Relaxed structures from a DFT study of Ru on Al's site paired with one Al vacancy in Ru2Al3 (I4/mmm)

They can include metastable forms and reference structures, such as a clean host or a free molecule. Learned potentials proposed many of the starting structures, and made any amorphous part.

A periodic cell (Al73Ru51), relaxed in r2SCAN:
124
Lattice="-7.6927 -7.6927 -7.143 -7.6927 7.6927 -7.143 7.6927 -7.6927 -7.143" pbc="T T T"
Ru -6.154 -9.225 -19.911
Ru -9.225 -6.147 -19.911
Ru -6.158 -6.149 -19.935
Al -7.682 -7.676 -18.652
Al -3.081 -9.226 -17.058
Al -3.076 -6.142 -17.058
Al -3.088 -3.088 -17.051
Al -9.22 -6.156 -17.033
Al -6.172 -6.135 -16.957
Al -9.212 -3.095 -17.049
Al -6.152 -3.087 -17.033
Ru -4.606 -7.702 -15.814
Ru -7.702 -4.605 -15.75
Ru -4.604 -4.617 -15.777
Al -3.069 -12.299 -14.288
Al -0.004 -12.303 -14.288
Al -6.128 -9.227 -14.288
Ru -3.086 -9.221 -14.29
Al -0.008 -9.239 -14.288
Al -3.081 -6.178 -14.289
Al -12.308 -3.065 -14.289
Al -6.138 -3.06 -14.289
Al -3.058 -3.054 -14.288
Al -9.264 -3.043 -14.289
Al -0.008 -0.004 -14.288
Ru -1.536 -10.771 -12.764
Ru 1.532 -10.775 -12.768
Ru -4.606 -7.701 -12.765
Ru -1.529 -7.695 -12.769
Ru 1.531 -7.695 -12.772
Ru -7.701 -4.607 -12.83
Ru -4.602 -4.616 -12.798
Ru -1.527 -4.62 -12.774
Ru 1.536 -4.615 -12.783
Ru -10.775 -1.532 -12.755
Ru -7.695 -1.526 -12.773
Ru -4.612 -1.525 -12.772
Ru -1.534 -1.533 -12.765
Ru -10.775 1.54 -12.768
Ru -7.692 1.542 -12.782
Ru -4.612 1.547 -12.772
Al -6.171 -6.136 -11.621
Al 0.017 -12.324 -11.502
Al -3.082 -9.225 -11.52
Al 0.01 -9.236 -11.498
Al -9.22 -6.155 -11.544
Al -3.076 -6.142 -11.519
Al 0.011 -6.145 -11.512
Al -9.21 -3.097 -11.529
Al -6.152 -3.087 -11.544
Al -3.087 -3.087 -11.524
Al -0.001 -3.076 -11.518
Al -12.332 0.024 -11.496
Al -9.226 0.012 -11.512
Al -6.151 0.007 -11.523
Al -3.072 0.006 -11.509
Al -7.682 -7.676 -9.925
Al -4.64 -7.667 -9.937
Al -1.534 -7.681 -9.922
Al 1.541 -7.685 -9.911
Al 4.621 -7.686 -9.924
Al -7.675 -4.633 -9.931
Al -4.632 -4.625 -9.925
Al -1.538 -4.613 -9.915
Al 1.531 -4.626 -9.922
Al 4.622 -4.625 -9.935
Al -7.683 -1.544 -9.936
Al -4.621 -1.543 -9.924
Al -1.526 -1.526 -9.908
Al 1.528 -1.539 -9.915
Al -7.682 1.547 -9.922
Al -4.622 1.537 -9.911
Al -7.694 4.617 -9.916
Al -4.626 4.612 -9.922
Ru -6.154 -9.224 -8.666
Ru -3.083 -9.224 -8.679
Ru -0.003 -9.218 -8.661
Ru 3.08 -9.218 -8.661
Ru -3.083 -6.153 -8.666
Ru 0 -6.15 -8.651
Ru -9.225 -6.148 -8.665
Ru 3.08 -6.146 -8.661
Ru -9.228 -3.08 -8.67
Ru -6.16 -3.082 -8.665
Ru -3.081 -3.08 -8.668
Ru 0.006 -3.088 -8.659
Ru 3.081 -3.087 -8.665
Ru -9.221 -0.003 -8.665
Ru -6.162 -0.002 -8.661
Ru -3.09 -0.002 -8.661
Ru -9.219 3.072 -8.66
Ru -6.157 3.078 -8.651
Ru -3.089 3.08 -8.661
Ru -6.158 -6.149 -8.641
Ru 0.004 -0.011 -8.634
Al -4.611 -7.696 -7.145
Al -1.549 -7.692 -7.145
Al 1.546 -7.693 -7.145
Al 4.623 -7.688 -7.145
Al -4.61 -4.606 -7.145
Al -1.549 -4.611 -7.145
Al 1.542 -4.614 -7.145
Al -1.561 -1.556 -7.145
Al -4.62 -1.545 -7.145
Al -7.693 1.536 -7.146
Al -4.615 1.532 -7.145
Al -1.554 1.523 -7.146
Al -7.697 4.627 -7.145
Ru 0.001 -0.012 -5.655
Ru -3.081 -3.08 -5.622
Ru 0.006 -3.088 -5.631
Ru 3.081 -3.087 -5.625
Ru -3.09 -0.002 -5.629
Ru -3.089 3.08 -5.63
Al -4.632 -4.625 -4.366
Al -1.539 -4.613 -4.375
Al 1.531 -4.626 -4.369
Al 4.622 -4.625 -4.355
Al -4.621 -1.542 -4.366
Al -1.527 -1.528 -4.381
Al 1.528 -1.538 -4.376
Al -4.622 1.537 -4.38
Al -4.626 4.611 -4.369
Ru -1.535 -1.534 -1.526
